Relaxed structures from a DFT study of the 180° domain wall on (100) in tetragonal PbTi0.750Zr0.250O3

They can include metastable forms and reference structures, such as a clean host or a free molecule. Learned potentials proposed many of the starting structures, and made any amorphous part.

The alloy with the wall at one place (108 O, 36 Pb, 27 Ti and 9 Zr atoms), relaxed in r2SCAN+rVV10:
180
Lattice="8.3608 0 0.0003 0 7.8902 0 0.0014 -0.0002 35.5463" pbc="T T T"
Pb 4.288 0.265 0.017
Pb 8.211 0.276 0.004
O 2.074 1.752 0.001
Pb 4.26 4.25 0.024
O 6.22 5.806 -0.002
O 2.058 5.925 0.025
O 4.286 1.944 1.916
O 8.314 1.921 1.894
Ti 1.906 5.97 1.922
O 6.342 7.854 1.939
Zr 1.97 2.023 2.003
Ti 6.144 2.09 1.973
O 6.334 3.938 1.96
O 2.229 4.043 2.029
O 0.085 5.893 1.959
O 4.288 5.901 1.962
Ti 6.087 6.012 1.984
O 2.204 7.815 2.148
Pb 7.996 0.018 3.887
O 6.409 1.941 3.866
Pb 8.012 4.077 3.926
O 6.425 5.909 3.914
Pb 3.798 4.069 4.01
O 2.246 5.885 4.001
Pb 3.779 7.87 4.016
O 2.224 1.985 4.07
Zr 6.097 1.985 5.931
O 6.471 4.02 5.878
O 0.117 5.908 5.869
Ti 1.875 5.935 5.914
O 4.313 5.914 5.905
Ti 6.093 5.933 5.919
O 6.468 7.827 5.897
O 0.116 1.973 5.964
Ti 1.92 1.998 5.958
O 4.145 1.971 5.999
O 2.196 3.958 5.988
O 2.194 7.879 5.959
O 6.461 5.912 7.817
Pb 3.738 0.018 7.9
Pb 8.074 0.022 7.9
O 2.188 1.964 7.941
Pb 3.741 3.955 7.905
Pb 8.076 3.958 7.904
O 2.192 5.927 7.877
O 6.463 1.98 7.984
O 2.199 3.937 9.841
O 0.116 5.92 9.828
Ti 1.916 5.927 9.841
O 4.148 5.921 9.828
O 2.199 0.017 9.854
O 6.467 0.075 9.912
O 0.119 1.976 9.924
Ti 1.872 1.981 9.892
O 4.314 1.974 9.901
Ti 6.094 1.979 9.888
O 6.464 3.88 9.923
Zr 6.101 5.924 9.87
O 2.219 5.916 11.744
Pb 3.8 0.065 11.778
O 2.25 1.98 11.831
Pb 3.8 3.908 11.78
Pb 7.981 0.052 11.906
O 6.424 1.966 11.888
Pb 7.979 3.922 11.915
O 6.429 5.923 11.929
O 2.274 0.088 13.788
O 0.121 1.971 13.816
Ti 1.896 1.988 13.842
O 4.309 1.97 13.838
Ti 6.07 1.996 13.819
O 2.284 3.874 13.782
O 6.378 3.93 13.844
Zr 1.928 5.931 13.792
O 4.301 5.922 13.784
Ti 6.085 5.941 13.843
O 6.394 0.012 13.858
O 8.33 5.906 13.897
Pb 3.88 0.14 15.787
Pb 7.928 0.058 15.777
O 2.239 1.978 15.78
O 6.41 1.952 15.777
Pb 3.884 3.934 15.799
Pb 7.916 4.022 15.797
O 2.351 5.894 15.793
O 6.326 5.889 15.821
Ti 6.101 2.061 17.747
O 6.317 3.916 17.733
O 6.341 7.868 17.704
O 2.229 0.092 17.753
O 4.294 1.932 17.763
O 0.086 1.965 17.777
Ti 1.885 2.037 17.757
O 2.242 3.874 17.761
O 8.315 5.84 17.821
Zr 1.978 5.961 17.797
Ti 6.135 6.036 17.79
O 4.279 5.915 17.899
O 6.287 1.883 19.639
Pb 4.071 0.306 19.689
O 2.048 1.861 19.742
Pb 8.231 4.245 19.705
Pb 0.072 0.308 19.785
Pb 4.239 4.25 19.801
O 6.268 5.805 19.761
O 2.017 5.828 19.858
O 4.028 1.967 21.614
O 8.353 1.895 21.671
Zr 6.328 2.015 21.7
Ti 2.174 2.089 21.711
O 4.013 5.876 21.736
O 8.224 5.907 21.733
Ti 2.204 6.004 21.743
Ti 6.426 5.981 21.74
O 6.067 7.818 21.736
O 1.966 3.921 21.795
O 6.081 4.036 21.75
O 1.989 7.861 21.777
Pb 0.392 0.072 23.695
O 5.977 1.937 23.71
O 1.968 1.951 23.692
Pb 0.379 4.005 23.716
Pb 4.425 4.102 23.707
O 1.894 5.887 23.711
O 6.059 5.928 23.718
Pb 4.427 7.864 23.692
O 1.914 3.943 25.649
O 8.192 5.917 25.633
O 1.932 7.885 25.643
Ti 2.229 1.995 25.665
O 4.011 1.973 25.717
Zr 6.365 1.987 25.705
O 8.334 1.954 25.676
O 6.037 4.032 25.714
Ti 2.225 5.945 25.665
O 3.991 5.912 25.655
Ti 6.428 5.933 25.66
O 6.021 7.817 25.735
Pb 0.334 0.074 27.587
O 1.909 1.959 27.62
Pb 0.334 3.916 27.597
O 1.865 5.92 27.559
Pb 4.5 4.005 27.711
O 6.107 5.914 27.677
Pb 4.498 7.881 27.704
O 6.015 1.966 27.759
O 1.848 3.884 29.544
O 1.855 0.075 29.596
Ti 2.23 1.989 29.6
O 8.168 1.97 29.579
Zr 2.186 5.932 29.639
O 4.158 5.892 29.642
Ti 6.4 5.946 29.595
O 8.192 5.911 29.648
O 4.002 1.975 29.669
Ti 6.419 1.994 29.656
O 6.098 3.944 29.665
O 6.095 7.884 29.661
O 1.823 2.003 31.495
Pb 0.25 0.071 31.62
Pb 4.557 0.055 31.593
O 6.116 1.948 31.607
Pb 0.244 4.026 31.62
Pb 4.553 4.028 31.555
O 6.105 5.893 31.62
O 1.868 5.848 31.666
O 1.91 7.817 33.443
Zr 2.188 2.023 33.544
O 4.197 1.925 33.608
O 8.199 1.935 33.596
Ti 6.333 2.078 33.577
O 6.158 3.928 33.564
O 1.87 4.032 33.612
O 4.053 5.885 33.621
O 8.172 5.892 33.623
Ti 2.238 5.972 33.612
Ti 6.375 6.012 33.556
O 6.153 7.86 33.556
O 6.243 1.873 35.525
Pb 8.259 4.256 35.501

The alloy with the wall at one place (108 O, 36 Pb, 27 Ti and 9 Zr atoms), relaxed in r2SCAN+rVV10:
180
Lattice="8.3608 0 -0.0005 0 7.8902 -0.0004 -0.0017 -0.0017 35.5464" pbc="T T T"
Pb 4.052 0.31 0.027
Pb 8.245 4.249 0.049
O 6.212 5.805 0.012
O 2.097 5.827 0.109
O 4.126 1.894 1.922
O 0.09 1.966 1.865
Zr 6.151 2.014 1.95
Ti 1.945 2.088 1.959
O 2.152 3.92 2.046
O 6.398 4.035 2.003
O 0.107 5.874 1.99
O 4.254 5.906 1.983
Ti 1.916 6.004 1.994
Ti 6.052 5.98 1.989
O 6.412 7.817 1.987
O 2.127 7.861 2.029
Pb 3.727 0.072 3.943
O 2.151 1.95 3.944
Pb 8.053 7.864 3.938
O 6.503 1.935 3.96
Pb 3.739 4.004 3.965
Pb 8.056 4.103 3.952
O 2.225 5.885 3.962
O 6.421 5.927 3.97
Ti 1.891 1.994 5.915
O 4.147 1.952 5.927
O 2.206 3.942 5.901
O 0.129 5.911 5.907
Ti 1.895 5.944 5.915
O 4.289 5.916 5.884
Ti 6.053 5.933 5.909
O 2.188 7.884 5.895
O 0.109 1.97 5.969
Zr 6.116 1.986 5.955
O 6.445 4.032 5.967
O 6.459 7.817 5.988
Pb 3.788 0.075 7.835
Pb 3.787 3.917 7.844
O 2.256 5.918 7.81
O 2.212 1.958 7.872
O 6.376 5.912 7.929
Pb 7.984 7.882 7.95
O 6.468 1.965 8.01
Pb 7.982 4.007 7.957
O 2.268 0.074 9.849
Ti 1.892 1.988 9.85
O 4.316 1.969 9.83
O 2.275 3.883 9.797
Ti 6.084 5.946 9.844
O 0.12 1.974 9.921
Ti 6.065 1.994 9.906
O 6.385 3.942 9.917
Zr 1.936 5.931 9.889
O 4.291 5.909 9.9
O 8.325 5.89 9.894
O 6.388 7.882 9.913
O 2.301 2.002 11.746
Pb 7.927 0.055 11.841
Pb 7.932 4.028 11.803
Pb 3.872 0.07 11.866
O 6.368 1.947 11.859
Pb 3.879 4.024 11.865
O 2.256 5.847 11.917
O 6.379 5.892 11.872
O 2.215 7.816 13.695
O 4.286 1.935 13.849
Zr 1.936 2.022 13.794
Ti 6.151 2.076 13.826
O 6.328 3.927 13.817
Ti 6.109 6.01 13.806
O 6.332 7.86 13.809
O 8.288 1.925 13.859
O 2.255 4.031 13.864
O 0.072 5.884 13.873
O 4.313 5.891 13.876
Ti 1.888 5.971 13.861
Pb 4.222 4.254 15.747
Pb 4.269 0.274 15.798
Pb 8.193 0.263 15.81
O 2.05 1.751 15.798
O 6.241 1.871 15.777
Pb 8.22 4.247 15.815
O 6.264 5.804 15.796
O 2.066 5.922 15.822
O 4.168 1.917 17.692
O 8.197 1.942 17.714
Ti 2.215 5.967 17.718
O 6.141 7.851 17.737
Zr 2.151 2.021 17.799
Ti 6.339 2.087 17.769
O 6.148 3.935 17.759
O 1.895 4.04 17.829
O 4.037 5.891 17.758
O 8.195 5.897 17.761
Ti 6.396 6.009 17.78
O 1.917 7.812 17.945
Pb 4.486 0.017 19.679
O 6.074 1.938 19.664
Pb 4.47 4.076 19.718
O 6.057 5.906 19.712
Pb 0.322 4.068 19.803
O 1.874 5.883 19.8
Pb 0.341 7.869 19.81
O 1.897 1.981 19.868
Zr 6.384 1.983 21.727
O 6.009 4.018 21.677
Ti 2.244 5.933 21.711
O 4.003 5.905 21.668
Ti 6.388 5.93 21.715
O 8.168 5.911 21.702
O 6.013 7.824 21.696
Ti 2.2 1.996 21.755
O 4.004 1.969 21.763
O 8.336 1.967 21.796
O 1.925 3.955 21.786
O 1.926 7.876 21.758
O 6.019 5.909 23.614
Pb 0.381 0.019 23.694
Pb 4.405 0.023 23.691
O 1.931 1.96 23.739
Pb 0.379 3.956 23.7
Pb 4.404 3.961 23.696
O 1.927 5.922 23.675
O 6.017 1.976 23.782
O 1.919 3.933 25.64
Ti 2.202 5.928 25.637
O 4.002 5.916 25.627
O 8.331 5.917 25.627
O 1.919 0.013 25.653
O 6.012 0.073 25.712
Ti 2.247 1.98 25.689
O 4 1.972 25.723
Ti 6.385 1.978 25.684
O 8.165 1.97 25.699
O 6.016 3.877 25.722
Zr 6.377 5.923 25.666
O 1.898 5.911 27.542
Pb 0.317 0.067 27.573
O 1.868 1.976 27.63
Pb 0.318 3.91 27.574
Pb 4.496 0.054 27.698
O 6.054 1.963 27.686
Pb 4.499 3.924 27.708
O 6.048 5.918 27.727
O 1.842 0.085 29.587
Ti 2.22 1.987 29.637
O 3.995 1.967 29.615
Ti 6.406 1.994 29.615
O 8.168 1.967 29.637
O 1.832 3.872 29.581
O 6.099 3.927 29.644
Zr 2.189 5.929 29.588
Ti 6.392 5.94 29.639
O 8.176 5.918 29.583
O 6.084 0.008 29.657
O 4.147 5.901 29.696
Pb 0.236 0.138 31.58
Pb 4.549 0.057 31.572
O 6.066 1.948 31.576
O 1.877 1.975 31.578
Pb 0.232 3.934 31.59
Pb 4.56 4.02 31.59
O 1.765 5.891 31.59
O 6.151 5.886 31.619
Ti 6.376 2.059 33.543
O 6.157 3.914 33.532
O 6.134 7.865 33.502
O 1.885 0.089 33.553
O 8.183 1.931 33.562
Ti 2.227 2.035 33.551
O 4.027 1.961 33.575
O 1.873 3.872 33.561
O 4.161 5.838 33.62
Zr 2.137 5.958 33.594
Ti 6.341 6.033 33.587
O 8.196 5.911 33.696
O 6.187 1.881 35.436
Pb 0.049 0.303 35.484
O 2.068 1.86 35.54
Pb 4.249 4.241 35.498

The alloy with the wall at one place (108 O, 36 Pb, 27 Ti and 9 Zr atoms), relaxed in r2SCAN+rVV10:
180
Lattice="8.3608 0 0 0 7.8902 0 -0.0037 -0.0033 35.5464" pbc="T T T"
Pb 4.04 0.309 0.035
Pb 8.247 4.25 0.044
O 6.212 5.808 0.009
O 2.1 5.816 0.104
O 4.125 1.897 1.919
O 0.088 1.964 1.859
Zr 6.149 2.018 1.946
Ti 1.943 2.09 1.961
O 6.4 4.038 2
O 0.105 5.879 1.982
O 4.255 5.907 1.976
Ti 1.914 6.007 1.991
Ti 6.053 5.983 1.982
O 6.41 7.82 1.987
O 2.131 7.861 2.005
O 2.147 3.921 2.051
Pb 3.724 0.077 3.945
O 2.142 1.932 3.933
Pb 8.056 4.111 3.948
Pb 8.05 7.875 3.935
O 6.508 1.937 3.956
Pb 3.739 4.014 3.962
O 2.224 5.9 3.956
O 6.42 5.928 3.967
Ti 1.891 2.007 5.913
O 4.142 1.954 5.907
Zr 6.111 1.996 5.949
O 2.2 3.941 5.868
O 0.128 5.905 5.92
O 4.285 5.912 5.879
Ti 6.048 5.94 5.901
Ti 1.9 5.954 5.918
O 2.182 7.881 5.906
O 0.105 1.964 5.977
O 6.447 4.036 5.96
O 6.461 7.819 5.976
Pb 3.776 0.117 7.85
O 2.212 1.982 7.85
O 2.244 5.874 7.805
Pb 8.012 0.034 7.92
Pb 3.767 3.934 7.858
Pb 8.007 4.07 7.936
O 6.381 5.904 7.928
O 6.454 1.945 8.001
O 2.2 0.077 9.728
O 2.202 3.871 9.776
Ti 6.123 6.011 9.834
O 0.058 1.94 9.926
O 4.31 1.934 9.876
Ti 1.867 2.01 9.864
Ti 6.108 2.078 9.888
O 6.322 3.933 9.919
O 4.274 5.895 9.93
O 8.32 5.86 9.931
Zr 1.993 5.954 9.913
O 6.358 7.858 9.915
O 2.106 1.862 11.737
Pb 4.259 0.304 11.804
Pb 8.167 0.254 11.824
O 6.24 1.857 11.849
Pb 4.341 4.199 11.882
Pb 8.208 4.257 11.889
O 2.049 5.849 11.947
O 6.221 5.816 11.882
O 8.199 1.946 13.724
O 4.178 1.923 13.767
Zr 2.154 2.018 13.776
O 6.135 3.921 13.819
O 4.079 5.883 13.821
O 8.156 5.884 13.845
Ti 2.27 5.959 13.835
Ti 6.354 6.019 13.848
O 6.168 7.87 13.845
Ti 6.349 2.058 13.852
O 1.896 4.036 13.917
O 1.908 7.812 13.909
Pb 4.54 0.075 15.825
O 1.777 1.952 15.808
O 6.154 1.961 15.776
Pb 4.541 4 15.842
Pb 0.265 4.076 15.781
O 1.877 5.92 15.85
O 6.077 5.891 15.807
Pb 0.272 7.864 15.767
O 4.147 1.96 17.688
O 6.091 7.878 17.743
Zr 2.184 1.984 17.804
Ti 6.399 1.993 17.774
O 8.178 1.977 17.835
O 1.848 4.031 17.833
O 6.082 3.957 17.752
Ti 2.22 5.931 17.757
O 4.001 5.914 17.774
Ti 6.413 5.94 17.78
O 8.17 5.919 17.793
O 1.847 7.819 17.839
O 6.043 1.968 19.673
Pb 4.494 4.004 19.696
O 6.046 5.921 19.711
Pb 4.494 7.858 19.689
Pb 0.317 4.013 19.814
O 1.871 5.921 19.783
Pb 0.319 7.846 19.814
O 1.903 1.975 19.864
Zr 6.375 1.977 21.734
O 6.011 4.019 21.677
Ti 2.241 5.924 21.712
O 3.995 5.919 21.684
Ti 6.384 5.923 21.714
O 8.162 5.921 21.701
O 6.009 7.825 21.684
Ti 2.198 1.979 21.758
O 3.999 1.976 21.783
O 8.329 1.974 21.781
O 1.917 3.961 21.767
O 1.918 7.882 21.768
O 6.019 5.917 23.614
Pb 0.374 0.009 23.697
Pb 4.397 0.008 23.696
O 1.918 1.975 23.735
Pb 0.374 3.951 23.698
Pb 4.397 3.953 23.698
O 1.918 5.92 23.671
O 6.019 1.977 23.785
O 1.915 0.015 25.642
O 1.915 3.936 25.64
Ti 2.197 5.925 25.638
O 3.997 5.919 25.621
O 8.327 5.92 25.625
O 6.008 0.073 25.714
Ti 2.241 1.98 25.688
O 3.994 1.974 25.716
Ti 6.382 1.978 25.686
O 8.161 1.973 25.703
O 6.011 3.878 25.721
Zr 6.374 5.922 25.666
O 1.897 5.917 27.539
Pb 0.312 0.069 27.575
O 1.866 1.975 27.626
Pb 0.313 3.908 27.577
Pb 4.493 0.054 27.7
O 6.048 1.964 27.685
Pb 4.496 3.924 27.71
O 6.043 5.919 27.726
O 1.839 0.086 29.583
Ti 2.218 1.987 29.638
O 3.993 1.968 29.614
Ti 6.403 1.995 29.614
O 8.165 1.968 29.631
O 1.831 3.873 29.576
O 6.096 3.928 29.64
Zr 2.186 5.931 29.587
Ti 6.39 5.941 29.638
O 8.173 5.919 29.578
O 6.081 0.009 29.654
O 4.144 5.902 29.695
Pb 0.233 0.141 31.582
Pb 4.547 0.059 31.572
O 6.066 1.949 31.572
O 1.874 1.975 31.574
Pb 0.23 3.935 31.593
Pb 4.558 4.022 31.59
O 1.762 5.893 31.587
O 6.15 5.885 31.616
Ti 6.374 2.059 33.542
O 6.157 3.914 33.529
O 6.136 7.865 33.496
O 1.886 0.09 33.55
O 8.181 1.932 33.558
Ti 2.229 2.037 33.552
O 4.028 1.963 33.569
O 1.872 3.873 33.55
O 4.16 5.838 33.615
Zr 2.137 5.96 33.591
Ti 6.34 6.034 33.584
O 8.196 5.91 33.693
O 6.188 1.878 35.434
Pb 0.043 0.306 35.486
O 2.066 1.867 35.533
Pb 4.243 4.242 35.497

The alloy with the wall at one place (108 O, 36 Pb, 27 Ti and 9 Zr atoms), relaxed in r2SCAN+rVV10:
180
Lattice="8.3608 0 0 0 7.8902 0 -0.0037 -0.0033 35.5464" pbc="T T T"
Pb 4.051 0.309 0.033
O 6.213 5.805 0.013
Pb 8.244 4.25 0.053
O 2.099 5.824 0.11
O 4.126 1.894 1.926
O 0.091 1.965 1.865
Zr 6.151 2.015 1.953
Ti 1.945 2.088 1.963
O 6.399 4.035 2.003
O 0.108 5.876 1.99
O 4.255 5.907 1.985
Ti 1.917 6.005 1.996
Ti 6.053 5.98 1.993
O 6.412 7.817 1.989
O 2.13 7.861 2.027
O 2.151 3.919 2.053
Pb 3.727 0.072 3.948
O 2.149 1.944 3.947
Pb 8.051 7.864 3.945
O 6.506 1.938 3.962
Pb 3.74 4.006 3.969
Pb 8.054 4.103 3.959
O 2.226 5.892 3.966
O 6.42 5.927 3.971
Ti 1.891 1.995 5.917
O 4.147 1.957 5.927
O 2.206 3.943 5.897
O 0.129 5.912 5.91
Ti 1.894 5.943 5.92
O 4.287 5.913 5.889
Ti 6.052 5.933 5.915
O 2.19 7.884 5.91
O 0.11 1.973 5.974
Zr 6.116 1.986 5.958
O 6.445 4.032 5.967
O 6.455 7.817 5.986
Pb 3.789 0.067 7.84
Pb 3.788 3.916 7.846
O 2.255 5.906 7.817
O 2.217 1.975 7.878
O 6.372 5.915 7.93
O 6.458 1.972 8.012
Pb 7.979 4.003 7.967
Pb 7.98 7.871 7.964
O 2.272 0.073 9.833
Ti 1.887 1.98 9.847
O 2.279 3.882 9.834
O 0.119 1.976 9.904
O 4.317 1.971 9.854
Ti 6.069 1.983 9.911
O 6.38 3.949 9.924
Zr 1.929 5.926 9.895
O 4.291 5.918 9.899
Ti 6.084 5.931 9.854
O 8.324 5.91 9.879
O 6.384 7.887 9.919
Pb 3.883 0.033 11.849
O 2.292 1.976 11.755
Pb 3.883 3.959 11.849
Pb 7.915 3.972 11.845
Pb 7.914 0.013 11.856
O 6.388 1.965 11.857
O 2.264 5.914 11.929
O 6.376 5.914 11.878
Zr 1.904 1.987 13.788
O 4.309 1.972 13.763
Ti 6.103 1.997 13.84
O 8.306 1.959 13.833
O 6.378 3.948 13.823
O 2.286 4.026 13.839
Ti 6.082 5.941 13.819
O 2.287 7.824 13.821
O 6.369 7.879 13.828
O 0.103 5.91 13.851
Ti 1.879 5.933 13.851
O 4.322 5.913 13.876
Pb 7.917 0.056 15.797
O 2.336 1.948 15.789
O 6.339 1.957 15.786
Pb 7.926 4.021 15.78
Pb 3.873 4.09 15.785
O 2.244 5.924 15.813
O 6.407 5.881 15.793
Pb 3.867 7.877 15.797
O 6.348 3.927 17.736
O 6.33 7.855 17.694
O 8.326 1.909 17.816
Zr 1.977 2.032 17.795
Ti 6.124 2.072 17.768
O 2.232 4.046 17.775
O 0.073 5.891 17.782
O 4.302 5.9 17.818
Ti 1.885 5.973 17.762
Ti 6.11 6.012 17.785
O 2.238 7.817 17.777
O 4.28 1.949 17.857
Pb 8.297 0.276 19.73
O 6.266 1.836 19.676
Pb 4.145 4.268 19.738
Pb 8.319 4.277 19.739
O 6.291 5.852 19.714
Pb 4.151 0.232 19.755
O 2.079 1.834 19.85
O 2.008 5.843 19.758
O 4.003 5.901 21.637
O 4.037 1.924 21.729
O 8.352 1.91 21.694
Zr 6.34 2.034 21.74
Ti 2.166 2.07 21.741
O 6.058 4.035 21.697
O 8.22 5.879 21.698
Ti 2.195 6.01 21.689
Ti 6.405 5.97 21.709
O 6.077 7.824 21.728
O 1.981 3.919 21.761
O 1.983 7.849 21.817
O 6.02 5.901 23.618
Pb 0.378 0.067 23.677
Pb 4.398 0.072 23.682
O 1.923 1.95 23.727
Pb 0.378 4.018 23.719
Pb 4.386 4.06 23.684
O 1.935 5.861 23.669
O 6.043 1.958 23.791
O 1.918 0.001 25.634
O 1.915 3.921 25.646
O 4.003 5.904 25.614
O 8.334 5.888 25.601
Ti 2.198 5.951 25.636
O 6.017 0.075 25.731
Ti 2.246 1.996 25.68
O 3.998 1.965 25.71
Ti 6.386 1.987 25.683
O 8.169 1.967 25.706
O 6.016 3.881 25.724
Zr 6.377 5.933 25.667
O 1.897 5.909 27.536
Pb 0.315 0.089 27.584
O 1.872 1.959 27.625
Pb 0.319 3.914 27.573
Pb 4.498 0.068 27.699
O 6.047 1.967 27.69
Pb 4.502 3.933 27.704
O 6.049 5.91 27.728
O 1.84 0.084 29.588
Ti 2.221 1.987 29.64
O 3.996 1.964 29.62
Ti 6.405 1.998 29.617
O 8.168 1.962 29.628
O 1.834 3.869 29.574
O 6.099 3.927 29.649
Zr 2.188 5.929 29.586
Ti 6.392 5.942 29.639
O 8.176 5.917 29.585
O 6.083 0.007 29.653
O 4.146 5.899 29.697
Pb 0.235 0.14 31.585
Pb 4.549 0.057 31.574
O 6.07 1.944 31.577
O 1.875 1.976 31.577
Pb 0.232 3.937 31.594
Pb 4.559 4.024 31.591
O 1.768 5.885 31.59
O 6.15 5.887 31.62
Ti 6.377 2.058 33.545
O 6.158 3.913 33.533
O 6.135 7.865 33.505
O 1.885 0.088 33.55
O 8.183 1.93 33.564
Ti 2.228 2.035 33.556
O 4.027 1.96 33.575
O 1.873 3.871 33.56
O 4.161 5.837 33.621
Zr 2.137 5.958 33.595
Ti 6.342 6.033 33.589
O 8.197 5.909 33.695
O 6.187 1.879 35.439
Pb 0.044 0.303 35.491
O 2.067 1.859 35.541
Pb 4.25 4.24 35.499

The alloy with the wall at one place (108 O, 36 Pb, 27 Ti and 9 Zr atoms), relaxed in r2SCAN+rVV10:
180
Lattice="8.3608 0 0 0 7.8902 0 -0.0037 -0.0033 35.5464" pbc="T T T"
Pb 4.062 0.31 0.034
O 2.076 1.864 -0.002
O 6.22 5.807 0.019
Pb 8.248 4.252 0.06
O 2.101 5.827 0.114
O 4.129 1.894 1.932
O 0.094 1.966 1.866
Zr 6.153 2.017 1.958
Ti 1.949 2.089 1.966
O 6.402 4.037 2.007
O 0.111 5.878 1.994
O 4.257 5.909 1.988
Ti 1.92 6.007 1.999
Ti 6.055 5.982 1.997
O 6.416 7.819 1.993
O 2.131 7.862 2.031
O 2.153 3.921 2.056
O 2.148 1.945 3.95
Pb 8.053 7.865 3.948
Pb 3.728 0.074 3.95
O 6.51 1.94 3.966
Pb 3.742 4.008 3.972
Pb 8.056 4.104 3.963
O 2.228 5.893 3.969
O 6.422 5.928 3.974
Ti 1.89 1.996 5.919
O 4.146 1.959 5.928
O 2.206 3.944 5.899
O 0.129 5.914 5.911
Ti 1.894 5.944 5.921
O 4.286 5.914 5.891
Ti 6.051 5.934 5.917
O 2.19 7.885 5.912
O 0.11 1.976 5.977
Zr 6.115 1.987 5.96
O 6.444 4.034 5.968
O 6.454 7.818 5.986
Pb 3.788 0.066 7.841
Pb 3.787 3.915 7.847
O 2.254 5.906 7.818
O 2.218 1.977 7.88
O 6.369 5.918 7.929
O 6.453 1.976 8.013
Pb 7.976 4.002 7.968
Pb 7.978 7.869 7.965
O 2.268 0.073 9.832
Ti 1.881 1.979 9.846
O 2.274 3.882 9.836
O 6.379 0 9.918
O 0.114 1.979 9.898
O 4.312 1.973 9.859
Ti 6.067 1.981 9.911
O 6.375 3.952 9.922
Zr 1.926 5.925 9.894
O 4.286 5.921 9.9
Ti 6.08 5.927 9.854
O 8.32 5.916 9.877
Pb 3.881 0.022 11.846
O 2.279 1.975 11.757
Pb 3.88 3.943 11.845
Pb 7.91 3.963 11.85
Pb 7.909 -0.002 11.853
O 6.386 1.973 11.851
O 2.258 5.921 11.929
O 6.372 5.923 11.873
Zr 1.896 1.979 13.788
O 4.298 1.976 13.751
Ti 6.094 1.98 13.834
O 8.299 1.975 13.835
O 2.28 4.023 13.841
O 6.362 3.956 13.815
O 0.102 5.921 13.836
Ti 1.874 5.925 13.844
Ti 6.072 5.925 13.816
O 2.281 7.823 13.838
O 6.36 7.887 13.819
O 4.315 5.92 13.867
Pb 7.914 0.014 15.793
O 2.344 1.972 15.796
O 6.31 1.979 15.77
Pb 3.868 4.016 15.778
Pb 7.913 3.957 15.79
O 2.245 5.923 15.819
O 6.397 5.913 15.787
Pb 3.868 7.849 15.783
O 8.318 1.964 17.696
O 6.376 3.959 17.734
Ti 1.89 5.932 17.737
O 6.367 7.88 17.716
Zr 1.911 1.984 17.794
O 4.293 1.974 17.829
Ti 6.083 1.99 17.762
O 2.272 4.03 17.809
O 0.115 5.925 17.755
O 4.299 5.909 17.789
Ti 6.063 5.936 17.76
O 2.28 7.819 17.809
O 6.411 1.951 19.658
Pb 3.837 4.068 19.748
Pb 7.96 4.05 19.686
O 6.425 5.924 19.671
Pb 7.948 7.876 19.689
Pb 3.827 0.013 19.781
O 2.23 5.909 19.761
O 2.234 1.942 19.854
O 6.394 4.029 21.575
O 6.371 7.816 21.606
Zr 6.172 2.011 21.747
Ti 1.947 2.068 21.731
O 0.11 5.904 21.713
O 4.251 5.875 21.7
Ti 1.899 6.011 21.674
Ti 6.072 5.951 21.729
O 0.101 1.941 21.783
O 4.149 1.935 21.849
O 2.168 3.932 21.758
O 2.17 7.862 21.768
Pb 3.969 4.19 23.643
O 6.231 5.829 23.596
Pb 0.149 0.248 23.742
Pb 3.994 0.283 23.68
O 2.045 1.865 23.731
Pb 0.117 4.234 23.7
O 2.079 5.813 23.664
O 6.256 1.892 23.797
O 8.333 5.877 25.546
O 1.953 3.916 25.629
O 4.021 5.883 25.616
Zr 6.31 5.956 25.646
O 1.953 7.875 25.64
O 8.23 1.926 25.699
O 4.014 1.957 25.683
Ti 6.408 2.006 25.662
Ti 2.225 2.066 25.717
Ti 2.175 6.012 25.658
O 6.087 0.082 25.814
O 6.113 3.87 25.796
O 1.882 5.885 27.539
Pb 0.284 0.135 27.631
O 1.89 1.961 27.634
Pb 0.293 3.965 27.598
Pb 4.517 0.109 27.694
O 6.056 1.966 27.72
Pb 4.532 3.943 27.7
O 6.07 5.895 27.738
O 1.849 0.087 29.593
O 4.004 1.972 29.641
Ti 6.411 2.007 29.625
O 8.18 1.955 29.619
O 1.831 3.875 29.582
Zr 2.202 5.937 29.592
O 8.185 5.914 29.582
Ti 6.395 5.951 29.64
O 6.094 0.005 29.665
Ti 2.229 1.997 29.657
O 6.117 3.927 29.669
O 4.158 5.891 29.701
Pb 0.242 0.145 31.599
Pb 4.557 0.063 31.583
O 6.08 1.941 31.59
O 1.877 1.979 31.583
Pb 0.237 3.95 31.601
Pb 4.567 4.028 31.598
O 1.778 5.886 31.592
O 6.156 5.889 31.63
O 6.165 3.915 33.543
O 6.141 7.867 33.516
O 1.891 0.09 33.551
O 8.191 1.931 33.574
Ti 2.232 2.038 33.566
O 4.032 1.961 33.581
Ti 6.385 2.06 33.552
O 1.88 3.874 33.563
O 4.167 5.84 33.629
Zr 2.143 5.961 33.601
Ti 6.348 6.035 33.591
O 8.204 5.91 33.696
O 6.188 1.879 35.445
Pb 0.046 0.302 35.502
Pb 4.26 4.241 35.502
